Relaxed surfaces of Sr4Ni3O10 (Pbca)

Miller indices refer to the conventional cell with roughly a = 5.4 Å, b = 12.5 Å, c = 12.4 Å. A slab's termination, or an adsorbate's site, needn't be the most stable one. Unless it was free, the lattice is the bulk crystal's, which may come from another functional.

A (001) slab with H added as an adsorbate (1 H, 12 Ni, 40 O and 16 Sr atoms, net moment 1 μB), relaxed in r2SCAN with the first 22 atoms held:
69
Lattice="5.3732 0 0 0 12.4963 0 0 0 27.2673" pbc="T T F"
O 0.963 1.616 6.469
O 1.716 7.864 6.467
Sr 2.69 5.803 7.447
Sr 5.363 12.051 7.447
Ni 2.403 1.587 7.469
O 0.098 5.872 7.465
Ni 0.277 7.835 7.467
O 2.581 12.121 7.467
O 2.606 3.352 7.57
O 0.077 9.601 7.576
Sr 5.327 3.278 8.07
Sr 2.725 9.528 8.07
O 3.91 1.291 8.722
O 4.143 7.538 8.72
O 1.438 1.288 8.947
O 1.243 7.535 8.945
Ni 5.339 6.246 9.285
Ni 2.714 12.495 9.287
O 4.103 4.949 9.651
O 3.949 11.197 9.652
O 1.173 4.923 9.846
O 1.507 11.172 9.848
Sr 0.021 9.232 10.622
Sr 2.658 2.98 10.68
Sr 0.026 0.43 11.012
Sr 2.643 6.696 11.035
O 2.742 9.112 11.037
O 2.787 0.421 11.127
O 5.316 2.876 11.114
O 5.263 6.677 11.121
Ni 5.268 4.705 11.179
Ni 2.793 10.93 11.178
O 3.646 4.736 12.14
O 4.429 10.93 12.108
O 0.969 4.805 12.641
O 1.742 10.95 12.659
O 0.089 0.447 13.598
O 2.565 2.875 13.628
Ni 2.566 4.692 13.608
Ni 0.109 10.96 13.598
Sr 2.701 0.464 13.75
O 2.598 6.663 13.683
Sr 5.335 6.713 13.774
O 0.073 9.143 13.798
Sr 5.292 2.964 13.931
Sr 2.716 9.249 14.156
O 4.189 11.212 14.897
O 3.857 4.877 14.951
O 1.256 11.266 15.111
O 1.399 4.937 15.159
Ni 5.354 0.072 15.458
Ni 2.676 6.23 15.52
O 4.043 1.338 15.729
O 3.986 7.495 15.822
O 1.146 1.383 16.085
O 1.506 7.56 16.071
Sr 0.038 9.594 16.627
Sr 2.644 3.226 16.688
O 2.74 9.637 17.158
Sr 0.052 5.916 17.323
O 2.807 5.876 17.343
Ni 2.965 7.876 17.316
Sr 2.661 12.12 17.3
O 5.222 12.136 17.263
Ni 5.103 1.536 17.398
O 5.366 3.411 17.736
O 4.404 7.944 18.313
O 3.629 1.61 18.39
H 4.911 3.335 18.593

A (001) slab with H added as an adsorbate (1 H, 12 Ni, 40 O and 16 Sr atoms, net moment 1 μB), relaxed in r2SCAN with the first 22 atoms held:
69
Lattice="5.3732 0 0 0 12.4963 0 0 0 27.2673" pbc="T T F"
O 0.963 1.616 6.469
O 1.716 7.864 6.467
Sr 2.69 5.803 7.447
Sr 5.363 12.051 7.447
Ni 2.403 1.587 7.469
O 0.098 5.872 7.465
Ni 0.277 7.835 7.467
O 2.581 12.121 7.467
O 2.606 3.352 7.57
O 0.077 9.601 7.576
Sr 5.327 3.278 8.07
Sr 2.725 9.528 8.07
O 3.91 1.291 8.722
O 4.143 7.538 8.72
O 1.438 1.288 8.947
O 1.243 7.535 8.945
Ni 5.339 6.246 9.285
Ni 2.714 12.495 9.287
O 4.103 4.949 9.651
O 3.949 11.197 9.652
O 1.173 4.923 9.846
O 1.507 11.172 9.848
Sr 2.657 2.983 10.644
Sr 0.021 9.231 10.635
Sr 0.029 0.439 11.026
Sr 2.65 6.689 11.021
O 2.789 0.425 11.124
O 5.312 2.869 11.071
O 5.265 6.674 11.122
O 2.737 9.118 11.07
Ni 5.263 4.692 11.178
Ni 2.789 10.94 11.179
O 3.63 4.703 12.119
O 4.423 10.942 12.122
O 0.946 4.741 12.654
O 1.732 10.997 12.656
O 0.069 0.443 13.636
Ni 2.567 4.712 13.601
O 2.6 6.688 13.632
Ni 0.112 10.961 13.605
Sr 2.711 0.473 13.744
O 2.58 2.896 13.741
Sr 5.343 6.717 13.741
O 0.106 9.146 13.754
Sr 5.308 2.981 14.068
Sr 2.742 9.233 14.071
O 3.866 4.93 14.918
O 4.189 11.175 14.925
O 1.42 4.996 15.126
O 1.259 11.252 15.128
Ni 5.339 0.038 15.491
Ni 2.703 6.29 15.486
O 3.983 1.252 15.785
O 4.043 7.52 15.752
O 1.123 1.367 16.076
O 1.544 7.591 16.082
Sr 2.646 3.285 16.599
Sr 0.043 9.528 16.61
Sr 2.647 12.061 17.241
Sr 0.029 5.806 17.251
O 2.804 5.914 17.302
O 2.66 9.639 17.27
O 5.246 12.147 17.313
Ni 5.159 1.614 17.362
O 0.003 3.396 17.362
Ni 2.957 7.885 17.38
O 4.319 7.85 18.412
O 3.599 1.645 18.453
H 3.798 2.047 19.302

A (001) slab with H added as an adsorbate (1 H, 12 Ni, 40 O and 16 Sr atoms, net moment 1 μB), relaxed in r2SCAN with the first 22 atoms held:
69
Lattice="5.3732 0 0 0 12.4963 0 0 0 27.2673" pbc="T T F"
O 0.963 1.616 6.469
O 1.716 7.864 6.467
Sr 2.69 5.803 7.447
Sr 5.363 12.051 7.447
Ni 2.403 1.587 7.469
O 0.098 5.872 7.465
Ni 0.277 7.835 7.467
O 2.581 12.121 7.467
O 2.606 3.352 7.57
O 0.077 9.601 7.576
Sr 5.327 3.278 8.07
Sr 2.725 9.528 8.07
O 3.91 1.291 8.722
O 4.143 7.538 8.72
O 1.438 1.288 8.947
O 1.243 7.535 8.945
Ni 5.339 6.246 9.285
Ni 2.714 12.495 9.287
O 4.103 4.949 9.651
O 3.949 11.197 9.652
O 1.173 4.923 9.846
O 1.507 11.172 9.848
Sr 0.021 9.231 10.639
Sr 2.657 2.981 10.652
Sr 0.028 0.439 11.021
Sr 2.65 6.694 11.02
O 2.786 0.423 11.125
O 5.311 2.87 11.076
O 5.267 6.674 11.124
O 2.74 9.116 11.055
Ni 5.264 4.693 11.176
Ni 2.789 10.935 11.178
O 3.633 4.715 12.115
O 4.42 10.948 12.121
O 0.949 4.748 12.651
O 1.731 10.973 12.655
O 0.078 0.438 13.63
Ni 2.571 4.701 13.593
O 2.6 6.681 13.642
Ni 0.109 10.954 13.604
Sr 2.716 0.463 13.736
O 2.586 2.884 13.705
Sr 5.346 6.71 13.754
O 0.082 9.136 13.758
Sr 5.315 2.97 14.056
Sr 2.723 9.237 14.109
O 3.867 4.915 14.916
O 4.193 11.18 14.924
O 1.42 4.968 15.121
O 1.264 11.247 15.121
Ni 5.352 0.038 15.486
Ni 2.684 6.257 15.488
O 3.999 1.256 15.782
O 3.995 7.514 15.804
O 1.14 1.362 16.071
O 1.511 7.565 16.064
Sr 2.656 3.274 16.613
Sr 0.051 9.544 16.647
O 2.744 9.621 17.223
Sr 2.676 12.04 17.224
Sr 0.039 5.785 17.29
O 2.809 5.873 17.306
Ni 2.964 7.848 17.322
O 5.267 12.145 17.308
Ni 5.179 1.605 17.364
O 0.029 3.383 17.389
O 4.403 7.882 18.319
O 3.617 1.628 18.455
H 3.805 2.053 19.295

A (001) slab (12 Ni, 40 O and 16 Sr atoms), relaxed in r2SCAN with the first 22 atoms held:
68
Lattice="5.3732 0 0 0 12.4963 0 0 0 27.2673" pbc="T T F"
O 0.963 1.616 6.469
O 1.716 7.864 6.467
Sr 2.69 5.803 7.447
Sr 5.363 12.051 7.447
Ni 2.403 1.587 7.469
O 0.098 5.872 7.465
Ni 0.277 7.835 7.467
O 2.581 12.121 7.467
O 2.606 3.352 7.57
O 0.077 9.601 7.576
Sr 5.327 3.278 8.07
Sr 2.725 9.528 8.07
O 3.91 1.291 8.722
O 4.143 7.538 8.72
O 1.438 1.288 8.947
O 1.243 7.535 8.945
Ni 5.339 6.246 9.285
Ni 2.714 12.495 9.287
O 4.103 4.949 9.651
O 3.949 11.197 9.652
O 1.173 4.923 9.846
O 1.507 11.172 9.848
Sr 2.661 2.981 10.655
Sr 0.017 9.231 10.653
Sr 0.026 0.443 11.022
Sr 2.654 6.692 11.019
O 2.781 0.424 11.129
O 5.313 2.867 11.056
O 5.272 6.672 11.127
O 2.739 9.116 11.058
Ni 5.267 4.687 11.174
Ni 2.785 10.935 11.175
O 3.641 4.721 12.118
O 4.41 10.969 12.12
O 0.955 4.724 12.648
O 1.722 10.972 12.648
O 0.092 0.424 13.641
Ni 2.58 4.687 13.594
O 2.587 6.673 13.639
Ni 0.098 10.935 13.594
O 2.624 2.867 13.712
Sr 5.341 6.693 13.748
O 0.054 9.116 13.712
Sr 2.712 0.445 13.75
Sr 5.346 2.983 14.111
Sr 2.706 9.232 14.107
O 3.86 4.924 14.921
O 4.192 11.171 14.922
O 1.417 4.95 15.115
O 1.262 11.198 15.117
Ni 0.026 -0.001 15.482
Ni 2.652 6.248 15.482
O 4.122 1.288 15.823
O 3.927 7.538 15.823
O 1.222 1.291 16.048
O 1.455 7.539 16.046
Sr 2.64 3.281 16.698
Sr 0.039 9.528 16.698
O 5.292 3.353 17.2
O 2.758 9.602 17.203
Ni 5.088 1.589 17.3
Sr 0.003 5.804 17.321
O 2.785 5.874 17.301
Ni 2.962 7.838 17.301
Sr 2.675 12.052 17.324
O 5.266 12.122 17.302
O 3.648 1.618 18.3
O 4.402 7.865 18.3
